Relaxed structures from a DFT study of the aqueous equilibrium [La(OH)3(H2O)5] ⇌ [La(OH)4(H2O)2]⁻ + 2 H2O + H⁺

They can include metastable forms and fragments. Learned potentials proposed many of the starting structures.

A dissolved species (15 H, 1 La and 9 O atoms, singlet), relaxed in B3LYP-D4 in a continuum of water:
25
pbc="F F F"
La -0.032 0.007 -0.106
O 0.088 1.17 2.413
O 1.813 1.586 0.508
O -0.611 -2.082 1.53
O 0.196 -2.4 -0.919
O -1.756 -0.054 -2.298
O -2.468 0.425 0.157
O 2.451 -0.89 0.884
O -1.166 2.581 -0.497
O 1.546 -0.622 -2.291
H 0.066 -2.266 2.198
H -0.891 3.152 0.236
H 2.554 0.101 0.831
H 1.139 -1.493 -2.006
H -0.554 -2.711 -1.447
H 2.085 2.353 -0.011
H -3.021 0.105 0.882
H 0.459 0.606 3.109
H -1.762 0.76 -2.824
H 2.446 -1.101 1.83
H 1.126 -0.404 -3.136
H -0.295 -2.529 0.688
H -1.908 2.022 -0.137
H 0.873 1.57 1.944
H -2.38 0.114 -1.542

A dissolved species (11 H, 1 La and 7 O atoms, singlet), relaxed in B3LYP-D4 in a continuum of water:
19
pbc="F F F"
La 0.154 0.669 0.578
O 0.156 2.872 1.363
O 0.875 1.029 -2.015
O 2.767 -0.246 0.632
O 0.939 -0.684 2.432
O -0.302 -1.893 -0.722
O -2.357 -0.08 1.197
O -1.589 0.342 -1.302
H -0.178 3.665 0.922
H -0.919 -1.311 -1.228
H 2.927 -0.975 0.013
H -0.075 0.745 -2.116
H -2.409 -0.068 0.201
H 0.562 -1.555 2.622
H -2.218 0.956 -1.706
H 2.312 -0.659 1.425
H -2.456 -1.009 1.457
H 0.403 -2.119 -1.347
H 1.407 0.319 -2.407

A dissolved species (7 H, 1 La and 5 O atoms, singlet), relaxed in B3LYP-D4 in a continuum of water:
13
pbc="F F F"
La -0.035 -0.607 -0.139
O 1.511 -2.279 -0.719
O 1.002 0.553 2.007
O -2.037 -1.407 0.786
O -0.625 0.378 -2.276
O 0.642 2.135 -0.816
H 0.085 1.727 -1.543
H -2.22 -2.328 1.018
H 0.706 0.238 2.876
H 1.515 -3.171 -0.345
H -1.555 0.463 -2.528
H 0.064 2.777 -0.377
H 0.947 1.521 2.055

A dissolved species (5 H, 1 La and 4 O atoms, singlet), relaxed in B3LYP-D4 in a continuum of water:
10
pbc="F F F"
La 0.113 0.213 -0.165
O -0.713 0.658 -2.327
O 2.394 -0.233 -0.531
O -1.049 -1.891 0.937
O -0.195 2.13 1.162
H -1.279 1.41 -2.551
H 3.072 -0.133 0.152
H -0.782 -2.768 0.618
H -2.02 -1.911 0.949
H 0.458 2.526 1.757

A dissolved species (7 H, 1 La and 5 O atoms, singlet), relaxed in B3LYP-D4 in a continuum of water:
13
pbc="F F F"
La 0.415 0.537 -0.067
O 1.495 -0.008 -2.107
O -1.138 -1.023 1.474
O 2.059 -0.06 1.509
O 0.274 2.896 0.105
O -1.736 -0.16 -1.541
H 0.428 3.363 0.939
H -1.615 -0.916 -2.136
H -1.717 -1.643 1.003
H 2.438 -0.213 -2.167
H 2.341 -0.878 1.94
H -0.672 -1.563 2.132
H -2.574 -0.333 -1.083

A dissolved species (15 H, 1 La and 9 O atoms, singlet), relaxed in B3LYP-D4 in a continuum of water:
25
pbc="F F F"
La -0.027 0.103 -0.103
O 0.072 1.137 2.437
O 1.799 1.687 0.571
O -0.598 -2.023 1.491
O 0.199 -2.298 -0.962
O -1.697 0.089 -2.325
O -2.481 0.447 0.122
O 2.464 -0.795 0.857
O -1.19 2.626 -0.472
O 1.568 -0.504 -2.286
H 0.084 -2.216 2.151
H -0.948 3.211 0.263
H 2.557 0.198 0.838
H 1.149 -1.376 -2.021
H -0.551 -2.6 -1.494
H 2.068 2.474 0.081
H -3.044 0.073 0.811
H 0.443 0.549 3.112
H -2.34 0.125 -1.565
H 2.46 -1.038 1.794
H 1.15 -0.261 -3.126
H -0.284 -2.45 0.637
H -1.947 2.074 -0.138
H 0.854 1.582 2.006
H -1.761 -0.811 -2.679

A dissolved species (13 H, 1 La and 8 O atoms, singlet), relaxed in B3LYP-D4 in a continuum of water:
22
pbc="F F F"
La -0.035 -0.253 0.039
O 0.926 0.581 2.222
O 0.919 -2.809 -0.217
O 0.323 0.421 -2.328
O -1.474 -2.124 0.535
O 0.588 2.447 -0.71
O 2.724 0.048 0.403
O -1.525 1.343 1.679
O -2.174 0.439 -1.564
H 0.961 -0.077 2.933
H -0.025 -2.941 0.082
H 1.477 -3.124 0.51
H 0.951 0.016 -2.942
H -2.323 -2.282 0.1
H 0.575 1.903 -1.548
H -0.18 3.034 -0.769
H 3.059 0.847 -0.032
H 2.292 0.363 1.252
H -0.683 1.206 2.201
H -2.216 0.861 2.159
H -1.432 0.429 -2.224
H -2.728 -0.327 -1.781

A dissolved species (11 H, 1 La and 7 O atoms, singlet), relaxed in B3LYP-D4 in a continuum of water:
19
pbc="F F F"
La -0.115 0.222 0.074
O 2.206 1.182 -1.124
O -0.801 0.109 2.389
O 0.006 2.513 -0.626
O -1.174 -1.233 -1.706
O 1.063 -2.162 -0.733
O -2.82 0.261 -0.359
O 1.763 -0.195 2.083
H -2.483 -0.432 -1.001
H 0.931 -2.885 -0.101
H 1.586 1.962 -1.091
H -1.069 -0.926 -2.619
H 2.042 -1.114 2.207
H -1.246 0.857 2.811
H -0.584 2.882 -1.299
H -3.327 -0.219 0.314
H 0.212 -2.101 -1.259
H 0.882 -0.111 2.551
H 2.928 1.39 -0.512

A dissolved species (15 H, 1 La and 9 O atoms, singlet), relaxed in B3LYP-D4 in a continuum of water:
25
pbc="F F F"
La -0.042 0.124 0.031
O 0.052 1.127 2.58
O 1.785 1.698 0.722
O -0.631 -2.02 1.596
O 0.228 -2.258 -0.844
O -1.665 0.102 -2.209
O -2.502 0.451 0.223
O 2.442 -0.776 1.055
O -1.23 2.658 -0.294
O 1.605 -0.442 -2.126
H 0.041 -2.205 2.269
H -1.996 2.056 -0.08
H 2.955 -1.182 0.34
H 1.19 -1.321 -1.874
H -0.508 -2.561 -1.396
H 2.052 2.49 0.236
H -3.082 0.117 0.92
H 0.42 0.527 3.246
H -2.334 0.127 -1.474
H 2.553 0.209 0.939
H 1.21 -0.203 -2.978
H -0.293 -2.438 0.748
H -1.367 2.933 -1.213
H 0.835 1.579 2.16
H -1.717 -0.793 -2.579

A dissolved species (7 H, 1 La and 5 O atoms, singlet), relaxed in B3LYP-D4 in a continuum of water:
13
pbc="F F F"
La 0.324 0.435 -0.218
O 1.919 -1.279 0.418
O 1.319 2.453 0.467
O 0.325 0.452 -2.517
O -0.41 -1.83 1.45
O -2.253 0.644 0.364
H 2.329 -1.856 -0.242
H 1.535 3.195 -0.115
H 0.32 0.311 -3.471
H 0.559 -1.877 1.19
H -0.416 -1.631 2.399
H -2.813 1.169 -0.23
H -2.738 -0.185 0.505

A dissolved species (7 H, 1 La and 5 O atoms, singlet), relaxed in B3LYP-D4 in a continuum of water:
13
pbc="F F F"
La 0.45 0.548 -0.022
O 2.102 1.122 -1.624
O -1.116 -1.321 1.165
O 1.721 0.295 1.952
O -0.92 2.46 0.173
O -0.446 -1.245 -1.809
H -1.075 2.954 0.991
H -1.917 -1.565 0.676
H 2.893 0.621 -1.868
H -0.376 -1.016 -2.749
H 1.452 -0.161 2.762
H -1.428 -1.09 2.054
H -1.341 -1.604 -1.7

A dissolved species with 12 outer waters (31 H, 1 La and 17 O atoms, singlet), relaxed in B3LYP-D4 in a continuum of water:
49
pbc="F F F"
La -0.307 -1.68 0.069
O 1.227 -3.42 -0.483
O 0.285 -0.275 2.216
O -2.147 -2.464 1.383
O -1.677 -1.38 -1.89
O 0.759 0.565 -0.849
H 0.452 0.6 -1.79
H -2.852 -1.795 1.439
H 0.33 -0.761 3.082
H 1.552 -4.061 0.165
H -2.615 -1.154 -1.83
H 0.496 1.417 -0.411
H 1.06 0.341 2.18
O -1.555 -3.47 3.678
H -1.841 -3.067 2.777
H -2.361 -3.518 4.213
O 3.128 -2.196 -1.838
H 3.325 -1.388 -1.321
H 2.431 -2.687 -1.296
O 0.303 -1.712 4.501
H -0.036 -1.21 5.258
H -0.413 -2.37 4.28
O -1.796 1.469 2.015
H -1.965 1.887 2.873
H -1.077 0.806 2.183
O -0.222 0.201 -3.347
H 0.505 -0.371 -3.689
H -0.859 -0.419 -2.849
O 1.84 -1.475 -4.113
H 2.503 -1.09 -4.705
H 2.341 -1.721 -3.287
O 0.125 2.822 0.502
H -0.212 3.446 -0.188
H -0.656 2.505 1.008
O 3.388 0.271 -0.371
H 2.447 0.422 -0.655
H 3.917 0.888 -0.9
O 2.272 1.59 1.916
H 2.813 1.176 1.21
H 1.66 2.182 1.432
O -0.364 2.868 -3.769
H -0.348 1.885 -3.638
H -1.014 3.021 -4.471
O -3.958 -0.103 1.249
H -3.234 0.495 1.546
H -4.658 0.007 1.909
O -0.709 4.42 -1.549
H -0.636 3.851 -2.357
H -1.647 4.654 -1.488

A dissolved species with 12 outer waters (31 H, 1 La and 17 O atoms, singlet), relaxed in B3LYP-D4 in a continuum of water:
49
pbc="F F F"
La 0.593 -0.453 -0.481
O 1.941 -2.374 -0.819
O 1.645 0.601 1.625
O -1.351 -1.279 0.633
O -0.298 0.321 -2.631
O 0.658 2.288 -1.173
H 0.24 1.803 -1.937
H -1.179 -1.857 1.398
H 1.497 0.044 2.431
H 2.02 -2.69 -1.739
H -1.27 0.299 -2.678
H -0.092 2.628 -0.629
H 1.396 1.526 1.868
O 1.168 -1.011 3.766
H 0.671 -1.795 3.418
H 1.978 -1.375 4.154
O 0.965 4.639 4.447
H 0.952 4.168 3.579
H 0.721 5.552 4.234
O 0.957 3.223 2.083
H 0.082 3.207 1.628
H 1.58 3.568 1.401
O 1.241 -4.262 0.813
H 0.717 -4.902 0.309
H 1.514 -3.544 0.137
O -2.892 0.875 0.439
H -2.333 0.065 0.634
H -3.14 0.749 -0.502
O -0.266 -3.056 2.688
H 0.278 -3.554 2.015
H -0.619 -3.726 3.292
O -3.25 0.101 -2.261
H -3.153 -0.854 -2.009
H -4.051 0.151 -2.803
O 2.013 -3.153 -3.663
H 1.578 -2.343 -4.036
H 1.358 -3.859 -3.776
O 0.919 -0.843 -4.61
H 0.286 -0.968 -5.332
H 0.396 -0.386 -3.865
O -1.342 3.046 0.573
H -1.95 2.251 0.547
H -1.902 3.821 0.415
O 2.582 3.905 -0.083
H 2.019 3.31 -0.631
H 3.439 3.457 -0.022
O -2.685 -2.398 -1.336
H -3.444 -2.88 -0.975
H -2.188 -2.038 -0.531
